Relaxed structures: P6/mmm SrPd5(0001) on P63/mmc Zn(0001)

1 cell of SrPd5(0001) on 4 of Zn(0001), with [2-1-10] along [11-20]; the film is strained by −2.5% and −2.5% in the plane and +2.2% along its normal. The learned potential PET-MAD placed the film on the substrate, for up to three pairs of terminations. DFT then relaxed up to 6 Å on each side of the interface, with the rest of the substrate held and the rest of the film rigid, and the same atoms of each slab alone.

The interface (15 Pd, 3 Sr and 20 Zn atoms), relaxed in r2SCAN+rVV10:
38
Lattice="5.2555 0 0 -2.6278 4.5514 0 0 0 35.84" pbc="T T F"
Zn 1.306 0.759 6.712
Zn 3.934 0.759 6.712
Zn -0.008 3.034 6.712
Zn 2.62 3.034 6.712
Zn -0.005 1.516 9.09
Zn 2.623 1.516 9.09
Zn -1.319 3.792 9.09
Zn 1.309 3.792 9.09
Zn 1.314 0.759 11.386
Zn 3.942 0.759 11.386
Zn 0 3.034 11.386
Zn 2.628 3.034 11.386
Zn -0.004 1.521 13.744
Zn 2.627 1.515 13.688
Zn -1.311 3.797 13.689
Zn 1.307 3.798 13.695
Zn 2.631 3.035 15.925
Zn 1.285 0.777 16.02
Zn 3.974 0.776 16.013
Zn 0.004 2.999 16.017
Pd 2.632 1.521 18.05
Pd 1.319 3.797 18.05
Pd -1.309 3.794 18.052
Pd 2.641 0 20.306
Sr 0.006 1.52 20.323
Pd 2.627 3.04 20.308
Pd 2.631 1.521 22.546
Pd -1.31 3.797 22.545
Pd 1.318 3.797 22.55
Sr 0.003 1.52 24.737
Pd 2.632 0.004 24.778
Pd 2.632 3.038 24.779
Pd 2.633 1.521 27.002
Pd -1.308 3.796 27.002
Pd 1.317 3.795 27.003
Sr 0.004 1.524 28.995
Pd 2.633 0.008 29.258
Pd 2.632 3.043 29.26

The strained slab of P6/mmm SrPd5(0001) alone (15 Pd and 3 Sr atoms), relaxed in r2SCAN+rVV10:
18
Lattice="5.2555 0 0 -2.6278 4.5514 0 0 0 25.6" pbc="T T F"
Pd 2.629 1.524 7.245
Pd -1.312 3.799 7.245
Pd 1.317 3.801 7.237
Sr 0.002 1.524 9.322
Pd 2.632 0.005 9.467
Pd 2.627 3.042 9.467
Pd 2.629 1.523 11.668
Pd -1.313 3.799 11.668
Pd 1.315 3.799 11.674
Pd 2.629 0.005 13.898
Sr 0 1.521 13.857
Pd 2.629 3.039 13.899
Pd 2.63 1.522 16.122
Pd -1.312 3.797 16.122
Pd 1.314 3.796 16.122
Sr 0 1.524 18.114
Pd 2.63 0.009 18.378
Pd 2.629 3.044 18.38

The interface (15 Pd, 3 Sr and 20 Zn atoms), relaxed in r2SCAN+rVV10:
38
Lattice="5.2555 0 0 -2.6278 4.5514 0 0 0 35.84" pbc="T T F"
Zn 1.306 0.759 6.544
Zn 3.934 0.759 6.544
Zn -0.008 3.034 6.544
Zn 2.62 3.034 6.544
Zn -0.005 1.516 8.922
Zn 2.623 1.516 8.922
Zn -1.319 3.792 8.922
Zn 1.309 3.792 8.922
Zn 1.314 0.759 11.218
Zn 3.942 0.759 11.218
Zn 0 3.034 11.218
Zn 2.628 3.034 11.218
Zn -0.005 1.49 13.499
Zn -1.34 3.807 13.511
Zn 1.334 3.81 13.499
Zn 2.623 1.52 13.666
Zn 0.012 3.027 15.536
Zn 1.319 0.749 15.999
Zn 3.953 0.752 16.02
Zn 2.638 3.034 15.999
Pd 2.626 1.518 18.074
Pd -2.612 4.542 18.078
Sr 0.006 3.031 18.678
Pd 1.319 0.755 20.416
Pd 3.946 0.755 20.405
Pd 2.632 3.031 20.416
Pd 5.25 0.002 22.654
Pd 2.645 1.506 22.655
Sr 0.006 3.03 22.764
Pd 1.321 0.753 24.899
Pd 3.947 0.754 24.899
Pd 2.633 3.031 24.9
Pd 0.009 0.001 27.112
Pd 2.639 1.517 27.111
Sr 0.009 3.035 27.177
Pd 1.319 0.758 29.354
Pd 3.945 0.754 29.356
Pd 2.637 3.032 29.356

The strained slab of P6/mmm SrPd5(0001) alone (15 Pd and 3 Sr atoms), relaxed in r2SCAN+rVV10:
18
Lattice="5.2555 0 0 -2.6278 4.5514 0 0 0 25.6" pbc="T T F"
Pd 0.007 0.001 7.194
Pd 2.632 1.52 7.194
Sr 0.005 3.035 7.474
Pd 1.319 0.758 9.467
Pd 3.946 0.758 9.471
Pd 2.633 3.034 9.467
Pd 0.002 0 11.696
Pd 2.634 1.515 11.696
Sr 0.004 3.033 11.745
Pd 1.32 0.756 13.923
Pd 3.946 0.757 13.923
Pd 2.632 3.034 13.924
Pd 0.007 0.004 16.137
Pd 2.638 1.52 16.136
Sr 0.008 3.037 16.202
Pd 1.317 0.761 18.378
Pd 3.943 0.756 18.38
Pd 2.636 3.035 18.38
